Relaxed point defects in Cu2PLiSe4 (I-4)

Each is one defect in a periodic cell, named by the atoms that it adds and removes. Nearby atoms may have rearranged, and its site needn't be the most stable one. Unless it was free, the lattice is the bulk crystal's, which may come from another functional.

Se in place of one P atom (Cu12Li6P5Se25, charge +1), relaxed in r2SCAN:
48
Lattice="2.7515 -8.2545 -5.537 2.7515 8.2545 -5.537 8.2545 -2.7515 5.537" pbc="T T T"
Cu 5.484 -2.829 -8.366
Se 6.807 -1.496 -6.977
Se 4.105 1.462 -6.976
Se 4.208 -4.187 -6.846
Cu 8.29 -2.76 -5.601
Cu 2.74 -8.215 -5.511
P 5.496 -5.488 -5.537
Cu 2.722 -2.741 -5.477
Se 5.506 0.001 -5.518
Se 9.641 -1.257 -4.253
Se 4.174 -6.753 -4.209
Se 6.865 -4.245 -4.245
Se 12.35 -4.236 -4.218
Se 4.206 4.226 -4.225
Se 6.997 1.411 -4.075
Se 4.074 -1.426 -4.049
Li 5.513 -8.297 -2.818
Cu 2.699 -5.499 -2.819
Cu 8.239 -5.506 -2.77
Li 10.954 -2.776 -2.812
Li 5.577 -2.84 -2.705
Cu 2.727 -0.064 -2.727
Cu 8.283 0.041 -2.72
Li 5.474 2.75 -2.717
Se 6.964 -6.935 -1.351
Se 7.016 4.083 -1.352
Se 9.503 -9.574 -1.319
Se 3.972 -4.107 -1.321
Se 9.51 -4.1 -1.308
Se 1.449 -1.433 -1.279
Se 7.031 -1.417 -1.321
Se 3.968 1.419 -1.313
Se 9.536 1.458 -1.281
P 8.224 -8.258 -0.032
Cu 5.536 -5.472 0.018
P 2.771 -2.728 -0.006
P 8.292 -2.729 0.001
Cu 5.521 0.035 -0.021
Cu 10.996 0.033 -0.001
P 8.25 2.776 0.009
Se 9.546 -6.991 1.303
Se 6.946 -3.984 1.303
Se 4.135 -1.488 1.279
Se 9.626 -1.497 1.334
Se 6.921 1.503 1.305
Li 8.246 -0.009 2.739
Li 8.244 -5.489 2.752
Cu 5.523 -2.735 2.763

Li in place of one Se atom (Cu12Li7P6Se23, charge +1), loosely relaxed in r2SCAN:
48
Lattice="2.7515 -8.2545 -5.537 2.7515 8.2545 -5.537 8.2545 -2.7515 5.537" pbc="T T T"
Cu 5.518 -0.001 -10.988
Cu 5.469 -2.836 -8.366
Li 8.2 -0.102 -8.383
Cu 5.425 2.656 -8.291
Se 4.194 -4.183 -6.871
Se 6.579 -1.272 -6.902
Se 4.054 1.297 -6.913
Cu 8.102 -2.713 -5.626
P 5.48 -5.461 -5.545
P 5.381 0.126 -5.472
P 5.536 5.479 -5.478
Li 7.835 0.403 -5.381
Se 9.485 -1.176 -4.252
Se 4.184 -6.746 -4.199
Se 6.771 -4.153 -4.227
Se 12.294 -4.202 -4.158
Se 4.095 -1.256 -4.214
Se 4.238 4.164 -4.164
Li 5.652 2.558 -2.864
Cu 8.148 -5.384 -2.766
Li 10.814 -2.757 -2.819
Li 5.389 -2.751 -2.73
Cu 2.721 -0.017 -2.717
Cu 8.18 5.514 -2.672
Cu 8.678 -0.222 -2.306
Se 6.94 -6.926 -1.352
Se 3.97 -4.2 -1.272
Se 6.968 -1.416 -1.28
Se 3.987 1.443 -1.322
Se 6.897 4.065 -1.319
Se 9.465 -9.595 -1.224
Se 9.454 -4.073 -1.249
Se 1.513 -1.448 -1.232
Se 9.556 1.587 -1.233
Cu 5.94 -5.046 -0.324
P 8.283 -8.201 0.043
Cu 11.003 -5.484 -0.001
Cu 10.992 0.038 0.003
Cu 5.501 0.078 -0.005
P 8.294 -2.669 0.082
P 8.19 2.828 0.07
Se 9.606 -6.979 1.337
Se 4.145 -1.496 1.312
Se 6.99 -3.904 1.437
Se 9.618 -1.412 1.385
Se 6.859 1.547 1.37
Li 8.325 -5.464 2.777
Li 8.162 -0.008 2.793

Li in place of one Se atom (Cu12Li7P6Se23, charge -1), loosely relaxed in r2SCAN:
48
Lattice="2.7515 -8.2545 -5.537 2.7515 8.2545 -5.537 8.2545 -2.7515 5.537" pbc="T T T"
Cu 5.507 -0.053 -10.985
Cu 5.563 -2.935 -8.385
Li 8.245 -0.175 -8.426
Cu 5.503 2.711 -8.239
Se 4.053 1.329 -6.964
Se 4.099 -4.163 -6.915
Se 6.619 -1.346 -6.926
P 5.357 -5.427 -5.555
P 5.31 0.045 -5.569
Cu 8.096 -2.741 -5.544
P 11.044 -0.04 -5.483
Cu 2.858 2.648 -5.319
Li 7.609 0.247 -4.759
Se 3.929 -1.323 -4.403
Se 4.144 -6.782 -4.189
Se 6.682 -4.165 -4.184
Se 9.583 -1.253 -4.182
Se 12.343 -4.231 -4.084
Se 4.453 4.069 -4.076
Li 5.514 -2.334 -2.772
Cu 7.96 -5.473 -2.685
Li 10.834 -2.846 -2.732
Cu 2.759 -0.062 -2.705
Li 5.824 2.296 -2.72
Li 11.107 2.704 -2.713
Cu 8.198 5.429 -2.702
Se 6.537 -0.132 -2.341
Cu 8.816 0.028 -2.344
Se 4.123 -4.075 -1.386
Se 9.485 -9.649 -1.262
Se 6.843 -7.052 -1.261
Se 9.29 -4.054 -1.301
Se 3.887 1.518 -1.273
Se 6.925 4.031 -1.256
Se 1.569 -1.488 -1.212
Se 9.778 1.555 -0.988
Cu 5.948 -5.092 -0.29
Cu 10.807 -5.509 -0.159
Cu 5.615 0.177 -0.126
P 8.111 -2.601 0.045
P 2.892 -2.8 0.058
P 8.242 2.795 0.126
Se 4.307 -1.467 1.216
Se 9.611 -7.025 1.315
Se 9.585 -1.522 1.437
Se 6.83 1.549 1.403
Se 7.029 -4.03 1.505
Li 8.159 -0.048 2.729

Li in place of one P atom (Cu12Li7P5Se24, charge -4), relaxed in r2SCAN:
48
Lattice="2.7515 -8.2545 -5.537 2.7515 8.2545 -5.537 8.2545 -2.7515 5.537" pbc="T T T"
Cu 5.444 0.016 -10.91
Li 8.277 -0.084 -8.366
Cu 5.639 -2.797 -8.317
Cu 5.347 2.823 -8.344
Se 4.1 1.36 -7.057
Se 6.865 -1.356 -6.996
Se 4.266 -4.173 -6.892
Cu 8.163 -2.714 -5.642
Cu 2.853 -2.628 -5.562
Li 5.468 0.018 -5.566
Cu 2.829 2.605 -5.572
P 5.496 -5.496 -5.539
P 10.967 0.023 -5.548
P 5.502 5.429 -5.51
Cu 8.221 2.685 -5.426
Se 9.578 -1.204 -4.295
Se 6.853 -4.217 -4.221
Se 4.21 4.121 -4.232
Se 4.148 -6.707 -4.144
Se 12.331 -4.281 -4.068
Se 4.103 -1.369 -4.068
Se 6.863 1.368 -4.068
Li 10.913 -2.637 -2.859
Cu 8.255 -5.492 -2.769
Li 11.044 2.695 -2.777
Li 5.422 -2.794 -2.743
Cu 2.667 -0.144 -2.717
Cu 8.308 0.149 -2.75
Li 5.598 2.769 -2.68
Se 6.964 -6.92 -1.369
Se 9.525 -4.041 -1.35
Se 7.047 -1.394 -1.411
Se 3.956 1.396 -1.37
Se 9.528 -9.602 -1.293
Se 3.975 -4.155 -1.285
Se 1.402 -1.452 -1.175
Se 9.601 1.414 -1.189
Se 7.021 4.141 -1.235
Cu 5.519 -0.002 -0.108
P 8.276 -2.719 -0.009
P 8.298 2.773 0.012
Se 9.618 -6.895 1.146
Se 6.94 -4.046 1.279
Se 4.163 -1.509 1.264
Se 6.903 1.48 1.281
Se 9.613 -1.496 1.363
Cu 5.546 -2.777 2.757
Li 8.24 0.003 2.762

Li in place of one P atom (Cu12Li7P5Se24, charge -3, atomic moments summing to 0.8 μB), relaxed in r2SCAN:
48
Lattice="2.7515 -8.2545 -5.537 2.7515 8.2545 -5.537 8.2545 -2.7515 5.537" pbc="T T T"
Cu 5.443 0.027 -10.913
Cu 5.351 2.821 -8.355
Cu 5.64 -2.82 -8.309
Se 4.109 1.37 -7.059
Se 6.863 -1.379 -7.013
Se 4.248 -4.183 -6.886
Cu 8.185 -2.709 -5.632
Cu 2.842 -2.638 -5.555
Cu 2.837 2.658 -5.595
P 5.497 -5.491 -5.537
Li 5.464 0.026 -5.515
Cu 8.258 2.719 -5.452
P 5.509 5.443 -5.512
Se 9.574 -1.212 -4.283
Se 6.845 -4.211 -4.222
Se 4.223 4.105 -4.212
Se 4.151 -6.701 -4.149
Se 12.338 -4.295 -4.082
Se 4.093 -1.368 -4.076
Se 6.909 1.39 -4.105
Li 10.922 -2.663 -2.853
Li 5.522 -8.317 -2.831
Cu 8.254 -5.485 -2.779
Cu 8.295 0.129 -2.754
Li 5.411 -2.788 -2.736
Cu 2.66 -0.152 -2.71
Li 5.602 2.721 -2.662
Se 6.969 -6.915 -1.372
Se 9.518 -4.044 -1.35
Se 7.028 -1.397 -1.398
Se 3.942 1.384 -1.357
Se 9.516 -9.606 -1.286
Se 3.968 -4.15 -1.283
Se 1.394 -1.462 -1.164
Se 9.579 1.427 -1.215
Se 7.024 4.128 -1.248
Cu 5.506 -0.009 -0.088
P 8.215 -8.224 -0.018
P 8.287 -2.705 -0.019
P 8.288 2.768 0.027
Se 9.606 -6.898 1.156
Se 6.957 -4.017 1.274
Se 4.149 -1.515 1.282
Se 9.636 -1.493 1.339
Se 6.901 1.475 1.287
Li 8.29 -5.539 2.752
Cu 5.552 -2.777 2.758
Li 8.242 -0.021 2.756

Cu in place of one Se atom (Cu13Li6P6Se23, charge +1), relaxed in r2SCAN:
48
Lattice="2.7515 -8.2545 -5.537 2.7515 8.2545 -5.537 8.2545 -2.7515 5.537" pbc="T T T"
Cu 5.522 0.012 -11.014
Cu 5.372 -2.898 -8.44
Li 8.199 -0.064 -8.343
Cu 5.454 2.707 -8.308
Se 6.612 -1.392 -7.01
Se 4.158 -4.19 -6.858
Se 4.197 1.32 -6.857
Cu 8.131 -2.775 -5.684
P 5.493 -5.46 -5.569
P 5.588 0.057 -5.561
Cu 2.813 -2.653 -5.513
Cu 2.815 2.773 -5.452
P 5.522 5.518 -5.475
Cu 7.732 0.486 -5.155
Se 9.407 -1.132 -4.293
Se 4.189 -6.738 -4.221
Se 6.787 -4.172 -4.242
Se 12.264 -4.174 -4.186
Se 4.238 -1.194 -4.209
Se 4.29 4.173 -4.115
Li 5.863 2.415 -3.1
Cu 8.119 -5.426 -2.744
Li 5.429 -2.771 -2.733
Li 10.832 -2.694 -2.741
Cu 2.772 -0.021 -2.722
Li 11.007 2.776 -2.74
Cu 8.114 5.543 -2.655
Cu 8.523 -0.116 -2.424
Se 4.011 1.486 -1.374
Se 6.886 3.993 -1.369
Se 3.965 -4.146 -1.257
Se 1.508 -1.436 -1.267
Se 6.95 -1.418 -1.281
Se 9.423 -9.574 -1.224
Se 6.842 -6.9 -1.25
Se 9.438 -4.091 -1.246
Se 9.563 1.514 -1.179
Cu 5.741 -5.168 -0.105
Cu 5.485 0.103 -0.028
P 8.28 -8.169 0.055
P 8.275 -2.684 0.075
P 8.183 2.804 0.064
Se 9.61 -6.938 1.34
Se 4.124 -1.443 1.302
Se 9.63 -1.457 1.374
Se 6.85 1.527 1.384
Se 6.949 -3.879 1.464
Li 8.175 -0.043 2.772

Cu in place of one Se atom (Cu13Li6P6Se23, charge -1), loosely relaxed in r2SCAN:
48
Lattice="2.7515 -8.2545 -5.537 2.7515 8.2545 -5.537 8.2545 -2.7515 5.537" pbc="T T T"
Cu 5.467 -2.819 -8.335
Li 8.151 0.003 -8.346
Cu 5.434 2.687 -8.286
Se 4.135 -4.227 -6.955
Se 6.665 -1.324 -6.921
Se 4.145 1.265 -6.879
P 5.489 -5.476 -5.648
Cu 8.12 -2.733 -5.569
Cu 2.77 -8.227 -5.496
P 5.404 -0.078 -5.502
P 10.908 0.042 -5.508
Cu 2.805 2.714 -5.46
P 5.541 5.534 -5.455
Se 4.016 -1.557 -4.435
Se 9.422 -1.138 -4.253
Se 4.157 -6.703 -4.233
Se 6.743 -4.165 -4.233
Se 12.343 -4.179 -4.178
Se 4.254 4.192 -4.147
Cu 5.777 0.054 -3.298
Li 5.987 2.69 -3.067
Cu 8.12 -5.42 -2.778
Li 10.829 -2.694 -2.847
Cu 3.046 -0.082 -2.828
Li 5.397 -2.737 -2.726
Cu 8.269 5.472 -2.702
Cu 8.343 0.104 -2.6
Se 4.482 1.306 -1.604
Se 6.895 -6.897 -1.355
Se 6.779 -1.142 -1.445
Se 9.511 -4.131 -1.311
Se 1.628 -1.347 -1.266
Se 6.963 4.102 -1.27
Se 9.434 -9.556 -1.235
Se 3.975 -4.163 -1.246
Se 9.569 1.504 -1.199
Cu 10.818 -5.739 -0.154
Cu 5.882 -5.091 -0.245
P 8.356 -2.727 0.016
P 8.241 2.817 0.072
Cu 5.493 0.082 0.185
Se 9.507 -7.018 1.369
Se 7.055 -3.978 1.443
Se 4.138 -1.469 1.415
Se 9.718 -1.55 1.413
Se 6.926 1.558 1.422
Li 8.201 -0.124 2.697
Li 8.345 -5.454 2.903

Cu in place of one Se atom (Cu13Li6P6Se23, charge -3), loosely relaxed in r2SCAN:
48
Lattice="2.7515 -8.2545 -5.537 2.7515 8.2545 -5.537 8.2545 -2.7515 5.537" pbc="T T T"
Cu 5.428 -3.016 -8.5
Li 8.092 -0.067 -8.465
Se 6.619 -1.499 -7.071
Se 4.02 -4.208 -6.994
Se 4.28 1.274 -6.924
P 5.343 -5.433 -5.642
Cu 8.184 -2.692 -5.617
P 5.578 -0.078 -5.586
Cu 2.785 8.109 -5.483
Cu 2.959 2.623 -5.371
Cu 7.777 0.429 -5.163
Se 4.038 -1.327 -4.414
Se 4.074 -6.713 -4.32
Se 6.671 -4.122 -4.314
Se 9.588 -1.149 -4.277
Se 12.267 -4.221 -4.111
Se 4.435 4.088 -4.075
Se 9.533 -6.666 -4.043
Li 5.946 2.151 -2.889
Cu 7.852 -5.396 -2.67
Li 10.783 -2.747 -2.661
Li 5.474 -2.478 -2.705
Cu 2.819 -0.043 -2.732
Cu 8.602 0.32 -2.706
Li 11.148 2.62 -2.667
Cu 2.913 -5.458 -2.583
Cu 8.14 5.521 -2.607
Se 6.447 -0.25 -2.156
Se 6.087 -6.564 -1.481
Se 3.958 1.538 -1.302
Se 6.886 3.969 -1.314
Se 9.581 -9.725 -1.177
Se 9.308 -4.151 -1.244
Se 1.57 -1.459 -1.228
Se 4.248 -4.139 -1.076
Se 9.706 1.471 -1.029
P 8.376 -8.16 -0.081
Cu 10.868 -5.563 -0.072
P 2.885 -2.765 0.049
P 8.113 -2.66 0.034
Cu 5.592 0.151 0.032
P 8.204 2.757 0.094
Cu 6.082 -5.443 0.473
Se 4.229 -1.41 1.335
Se 9.707 -7.067 1.44
Se 9.637 -1.538 1.354
Se 7.149 -3.916 1.753
Li 8.096 -0.174 2.679

Cu in place of one P atom (Cu13Li6P5Se24, charge -4), loosely relaxed in r2SCAN:
48
Lattice="2.7515 -8.2545 -5.537 2.7515 8.2545 -5.537 8.2545 -2.7515 5.537" pbc="T T T"
Cu 5.46 0.012 -10.949
Li 8.256 -0.06 -8.357
Cu 5.617 -2.79 -8.314
Cu 5.382 2.826 -8.317
Se 6.837 -1.342 -6.975
Se 4.139 1.344 -7.034
Se 4.26 -4.159 -6.88
Cu 8.19 -2.696 -5.654
Cu 5.477 0.028 -5.55
Cu 2.813 2.626 -5.605
P 5.504 -5.487 -5.532
Cu 2.854 -2.635 -5.516
P 10.969 0.014 -5.546
P 5.501 5.444 -5.52
Cu 8.199 2.669 -5.443
Se 9.589 -1.238 -4.27
Se 4.187 4.141 -4.251
Se 4.136 -6.716 -4.156
Se 6.87 -4.204 -4.223
Se 12.347 -4.261 -4.091
Se 4.151 -1.323 -4.095
Se 6.823 1.351 -4.096
Cu 8.255 -5.489 -2.767
Li 5.454 -2.777 -2.756
Li 10.932 -2.67 -2.826
Cu 8.281 0.115 -2.787
Li 11.037 2.699 -2.78
Cu 2.697 -0.109 -2.733
Li 5.55 2.768 -2.708
Se 6.953 -6.912 -1.365
Se 7.03 -1.386 -1.391
Se 9.523 -9.615 -1.308
Se 3.996 -4.134 -1.293
Se 9.533 -4.059 -1.33
Se 3.981 1.391 -1.348
Se 7.002 4.112 -1.257
Se 1.418 -1.44 -1.211
Se 9.563 1.415 -1.225
Cu 5.514 -0.014 -0.068
P 8.274 -2.726 0.001
P 8.284 2.769 0.016
Se 9.628 -6.906 1.173
Se 6.923 -4.072 1.278
Se 4.143 -1.515 1.288
Se 6.91 1.469 1.304
Se 9.624 -1.479 1.362
Cu 5.542 -2.802 2.758
Li 8.254 -0.004 2.778

Cu in place of one P atom (Cu13Li6P5Se24, charge -3, atomic moments summing to 0.8 μB), loosely relaxed in r2SCAN:
48
Lattice="2.7515 -8.2545 -5.537 2.7515 8.2545 -5.537 8.2545 -2.7515 5.537" pbc="T T T"
Cu 5.454 0.019 -10.954
Cu 5.625 -2.789 -8.302
Cu 5.381 2.801 -8.332
Se 6.825 -1.299 -7
Se 4.153 1.311 -7.037
Se 4.254 -4.156 -6.87
Cu 8.172 -2.681 -5.651
Cu 2.833 2.634 -5.608
P 5.502 -5.481 -5.537
Cu 2.827 -2.646 -5.511
Cu 5.492 0.034 -5.532
Cu 8.242 2.693 -5.453
P 5.498 5.445 -5.514
Se 9.592 -1.235 -4.275
Se 4.151 -6.709 -4.172
Se 6.852 -4.2 -4.225
Se 4.2 4.134 -4.22
Se 12.341 -4.282 -4.108
Se 4.123 -1.316 -4.103
Se 6.886 1.344 -4.113
Li 5.525 -8.286 -2.836
Cu 8.256 -5.479 -2.779
Li 10.926 -2.692 -2.842
Cu 8.294 0.093 -2.76
Li 11.024 2.713 -2.783
Li 5.424 -2.771 -2.748
Cu 2.68 -0.117 -2.714
Li 5.572 2.722 -2.703
Se 6.977 -6.913 -1.363
Se 7.019 -1.399 -1.378
Se 9.516 -9.605 -1.306
Se 3.977 -4.138 -1.285
Se 9.521 -4.059 -1.329
Se 3.964 1.392 -1.342
Se 7.001 4.112 -1.266
Se 1.41 -1.456 -1.202
Se 9.569 1.415 -1.227
Cu 5.503 -0.012 -0.058
P 8.224 -8.238 -0.016
P 8.278 -2.716 -0.007
P 8.28 2.764 0.018
Se 9.607 -6.923 1.195
Se 6.938 -4.035 1.279
Se 4.133 -1.521 1.292
Se 9.63 -1.488 1.349
Se 6.908 1.477 1.3
Cu 5.54 -2.792 2.761
Li 8.26 -0.004 2.771

P in place of one Li atom (Cu12Li5P7Se24, charge +4), loosely relaxed in r2SCAN:
48
Lattice="2.7515 -8.2545 -5.537 2.7515 8.2545 -5.537 8.2545 -2.7515 5.537" pbc="T T T"
Cu 5.505 -0.006 -11.057
Cu 5.552 -2.919 -8.193
Cu 5.391 2.749 -8.242
Se 6.715 -1.304 -6.889
Se 4.146 1.286 -6.887
Se 4.164 -4.216 -6.821
Cu 8.173 -2.761 -5.603
P 5.325 -0.129 -5.64
P 10.88 -0.018 -5.51
P 5.407 -5.409 -5.431
Cu 2.83 2.678 -5.431
Se 4.138 -1.433 -4.329
Se 4.103 -6.717 -4.219
Se 6.891 -4.278 -4.228
Se 12.461 -4.315 -4.156
Se 9.482 -1.229 -4.225
Se 6.96 1.486 -4.053
Se 4.211 4.158 -4.12
Li 10.916 -2.777 -2.917
Cu 2.889 0.009 -2.941
Li 5.466 -8.22 -2.807
Li 5.565 -2.773 -2.781
P 5.6 2.763 -2.775
Cu 8.241 -5.568 -2.727
Cu 8.288 0.14 -2.631
Se 4.198 1.395 -1.506
Se 6.894 4.15 -1.488
Se 7.051 -1.441 -1.35
Se 1.567 -1.29 -1.357
Se 6.917 -6.914 -1.293
Se 4.01 -4.075 -1.343
Se 9.508 -4.079 -1.332
Se 9.323 -9.725 -1.214
Se 9.666 1.413 -1.212
P 2.904 -2.583 -0.13
Cu 5.674 0.088 -0.111
Cu 10.824 -5.591 -0.04
Cu 5.564 -5.376 0.029
P 8.298 -2.733 -0.008
P 8.408 2.616 0.158
Se 4.149 -1.314 1.198
Se 9.523 -7.056 1.335
Se 6.976 -3.944 1.337
Se 9.589 -1.473 1.36
Se 6.967 1.449 1.386
Cu 5.396 -2.693 2.617
Li 8.311 -5.437 2.773
Li 8.147 -0.187 2.911

P in place of one Li atom (Cu12Li5P7Se24, charge +2, atomic moments summing to 1.4 μB), relaxed in r2SCAN:
48
Lattice="2.7515 -8.2545 -5.537 2.7515 8.2545 -5.537 8.2545 -2.7515 5.537" pbc="T T T"
Cu 5.541 -0.017 -11.007
Li 8.212 -0.023 -8.316
Cu 5.545 -3.082 -8.211
Cu 5.329 2.784 -8.204
Se 6.679 -1.411 -6.977
Se 4.124 1.173 -6.987
Se 4.137 -4.296 -6.783
P 5.389 -0.153 -5.68
Cu 8.093 -2.737 -5.574
P 10.848 -0.023 -5.505
Cu 2.878 2.489 -5.466
P 5.412 -5.474 -5.407
Se 4.125 -1.45 -4.378
Se 6.864 -4.282 -4.196
Se 9.425 -1.196 -4.215
Se 4.081 -6.714 -4.13
Se 12.536 -4.364 -4.095
Se 4.189 3.955 -4.104
Se 7.027 1.593 -3.905
Li 10.874 -2.84 -3.006
Cu 2.969 0.068 -2.986
Cu 8.243 -5.608 -2.759
Li 5.538 -2.728 -2.797
P 5.62 2.85 -2.755
Cu 8.39 0.194 -2.531
Se 6.769 4.327 -1.553
Se 4.281 1.401 -1.496
Se 3.975 -4.005 -1.37
Se 7.093 -1.428 -1.372
Se 1.589 -1.172 -1.429
Se 6.879 -6.906 -1.283
Se 9.495 -4.113 -1.342
Se 9.293 -9.762 -1.172
Se 9.824 1.391 -1.111
P 2.858 -2.486 -0.134
Cu 5.798 0.152 -0.126
Cu 10.824 -5.62 -0.027
Cu 5.492 -5.333 0.008
P 8.294 -2.764 -0.019
P 8.471 2.644 0.137
Se 4.163 -1.168 1.098
Se 9.462 -7.035 1.343
Se 6.912 -3.909 1.323
Se 9.567 -1.492 1.349
Se 7.065 1.432 1.436
Cu 5.354 -2.567 2.547
Li 8.269 -5.377 2.796
Li 8.122 -0.265 2.939

P in place of one Li atom (Cu12Li5P7Se24, charge +3, atomic moments summing to 0.7 μB), loosely relaxed in r2SCAN:
48
Lattice="2.7515 -8.2545 -5.537 2.7515 8.2545 -5.537 8.2545 -2.7515 5.537" pbc="T T T"
Cu 5.532 -0.025 -11.025
Li 8.236 -0.005 -8.326
Cu 5.531 -3.008 -8.179
Cu 5.375 2.762 -8.228
Se 6.684 -1.341 -6.928
Se 4.136 1.242 -6.923
Se 4.15 -4.26 -6.779
P 5.35 -0.131 -5.666
Cu 8.108 -2.731 -5.586
P 10.863 -0.022 -5.504
P 5.426 -5.441 -5.411
Cu 2.829 2.577 -5.45
Se 4.149 -1.417 -4.327
Se 4.111 -6.731 -4.176
Se 6.91 -4.297 -4.207
Se 9.447 -1.213 -4.221
Se 12.533 -4.334 -4.094
Se 4.15 4.074 -4.131
Se 6.949 1.514 -3.989
Li 10.899 -2.818 -2.975
Cu 2.933 0.047 -2.925
Li 5.575 -2.764 -2.798
P 5.563 2.87 -2.802
Cu 8.28 -5.615 -2.746
Cu 8.323 0.173 -2.587
Se 6.755 4.311 -1.629
Se 4.234 1.426 -1.488
Se 4.003 -4.048 -1.361
Se 7.073 -1.444 -1.36
Se 1.555 -1.258 -1.409
Se 6.909 -6.91 -1.288
Se 9.51 -4.103 -1.327
Se 9.287 -9.772 -1.178
Se 9.745 1.388 -1.164
P 2.904 -2.52 -0.166
Cu 5.783 0.161 -0.133
Cu 10.835 -5.589 -0.003
Cu 5.509 -5.396 0.04
P 8.298 -2.757 -0.011
P 8.462 2.627 0.177
Se 4.161 -1.203 1.093
Se 9.498 -7.052 1.342
Se 6.927 -3.928 1.321
Se 9.583 -1.505 1.371
Se 7.057 1.399 1.456
Cu 5.379 -2.572 2.527
Li 8.257 -5.43 2.772
Li 8.155 -0.273 2.971

P in place of one Li atom (Cu12Li5P7Se24, charge +1, atomic moments summing to 0.8 μB), relaxed in r2SCAN:
48
Lattice="2.7515 -8.2545 -5.537 2.7515 8.2545 -5.537 8.2545 -2.7515 5.537" pbc="T T T"
Cu 5.617 -2.909 -8.265
Li 8.216 0.018 -8.304
Se 4.219 1.348 -6.915
Se 4.35 -4.275 -6.816
Se 6.717 -1.279 -6.838
Cu 8.121 -2.81 -5.611
P 5.417 0.008 -5.592
Cu 2.802 -2.812 -5.544
P 10.894 -0.06 -5.533
P 5.575 -5.581 -5.43
Se 4.195 4.374 -4.494
Se 4.118 -6.777 -4.204
Se 9.484 -1.267 -4.235
Se 4.182 -1.247 -4.223
Se 6.944 -4.322 -4.149
Se 12.47 -4.32 -4.096
Se 6.859 1.473 -4.131
P 5.184 2.863 -3.007
Cu 8.08 5.459 -2.973
Li 10.96 -2.769 -2.873
Cu 2.736 -5.453 -2.775
Li 5.636 -2.71 -2.836
Cu 2.862 0.136 -2.787
Li 10.99 2.693 -2.813
Cu 8.334 -5.597 -2.689
Cu 8.234 0.131 -2.69
Se 6.552 4.113 -1.759
Se 1.462 -1.306 -1.489
Se 4.049 -3.984 -1.428
Se 9.268 -9.818 -1.253
Se 6.934 -6.919 -1.285
Se 9.563 -4.086 -1.279
Se 7.052 -1.413 -1.274
Se 9.559 1.449 -1.229
Se 4.113 1.254 -1.056
P 2.833 -2.531 -0.225
Cu 11.02 -0.04 -0.07
Cu 5.512 -5.364 0.034
P 8.352 -2.719 0.018
Cu 10.988 5.454 0.015
Cu 5.781 0.011 0.203
P 8.3 2.698 0.172
Se 4.064 -1.362 1.223
Se 9.547 -7.058 1.257
Se 6.98 -3.954 1.337
Se 9.644 -1.398 1.342
Se 7.131 1.367 1.596
Li 8.27 -0.296 3.083

P in place of one Cu atom (Cu11Li6P7Se24, charge +4), loosely relaxed in r2SCAN:
48
Lattice="2.7515 -8.2545 -5.537 2.7515 8.2545 -5.537 8.2545 -2.7515 5.537" pbc="T T T"
Cu 5.419 -2.701 -8.269
Li 8.323 -0.123 -8.285
P 5.468 2.779 -8.299
Se 4.18 1.504 -6.968
Se 4.22 -4.165 -6.838
Se 6.744 -1.362 -6.816
P 10.919 -0.175 -5.678
P 5.578 -5.356 -5.565
Cu 8.255 -2.812 -5.556
Cu 2.861 -2.685 -5.467
Cu 13.639 -2.72 -5.428
P 5.673 -0.018 -5.428
P 5.361 5.577 -5.438
Se 9.588 -1.261 -4.281
Se 12.264 -4.251 -4.191
Se 6.866 -4.212 -4.156
Se 4.194 -1.13 -4.199
Se 6.925 1.298 -4.182
Se 4.075 4.27 -4.198
Se 4.045 -6.785 -4.105
Cu 8.341 -5.494 -2.8
Li 5.455 -2.744 -2.813
Li 10.903 -2.741 -2.836
Li 5.413 2.694 -2.771
Cu 8.264 5.332 -2.804
Cu 8.291 -0.004 -2.713
Cu 2.717 0.066 -2.75
Se 9.49 -9.696 -1.38
Se 7.079 -6.937 -1.368
Se 7.021 -1.486 -1.375
Se 9.488 1.516 -1.378
Se 4.004 -4.173 -1.314
Se 9.571 -4.137 -1.283
Se 6.929 4.047 -1.338
Se 1.468 -1.293 -1.226
Se 3.945 1.399 -1.192
Cu 5.575 -5.562 -0.052
Cu 10.947 0.113 -0.092
P 8.299 -2.76 -0.032
Cu 5.572 -0.038 -0.021
P 8.208 2.752 -0.009
Se 4.18 -1.61 1.239
Se 9.646 -1.469 1.242
Se 6.974 -4.065 1.258
Se 6.936 1.443 1.292
Se 9.757 -6.961 1.374
Li 8.281 -0.052 2.736
Li 8.333 -5.418 2.822

P in place of one Cu atom (Cu11Li6P7Se24, charge +2), relaxed in r2SCAN:
48
Lattice="2.7515 -8.2545 -5.537 2.7515 8.2545 -5.537 8.2545 -2.7515 5.537" pbc="T T T"
Li 8.19 -0.036 -8.378
Cu 5.603 -2.693 -8.343
Cu 5.401 2.715 -8.305
Se 4.218 -4.132 -6.984
Se 6.768 -1.308 -6.813
Se 4.209 1.307 -6.824
P 5.506 -5.445 -5.704
Cu 8.278 -2.705 -5.536
P 5.492 0.012 -5.502
P 10.841 0.194 -5.456
Cu 2.75 2.716 -5.483
Cu 8.242 2.727 -5.512
P 5.678 5.314 -5.448
Se 4.006 -6.811 -4.349
Se 6.79 -4.277 -4.301
Se 12.547 -4.104 -4.303
Se 4.16 -1.304 -4.235
Se 9.635 -1.206 -4.169
Se 6.839 1.244 -4.183
Se 4.228 4.15 -4.181
Cu 8.219 -5.459 -2.809
Li 5.532 -2.75 -2.778
Li 11.04 -2.729 -2.811
Cu 2.737 -0.087 -2.751
Cu 8.198 -0.032 -2.705
Li 5.528 2.688 -2.712
Li 11.02 2.804 -2.693
Se 6.894 -6.845 -1.361
Se 9.478 -4.052 -1.365
Se 4.086 -4.204 -1.346
Se 6.957 -1.423 -1.257
Se 3.992 1.36 -1.32
Se 9.516 1.374 -1.306
Se 7.007 4.102 -1.313
Se 9.371 -9.431 -1.189
Se 1.664 -1.566 -1.173
Cu 10.978 -5.469 -0.064
P 8.252 2.723 -0.084
P 8.247 -2.759 0.022
Cu 5.485 -0.02 0.058
Se 9.565 -6.897 1.328
Se 6.934 -4.04 1.332
Se 6.946 1.556 1.306
Se 4.149 -1.566 1.399
Se 9.59 -1.538 1.357
Li 8.2 -0.056 2.725
Cu 5.61 -2.753 2.856
P 8.269 -2.707 5.226
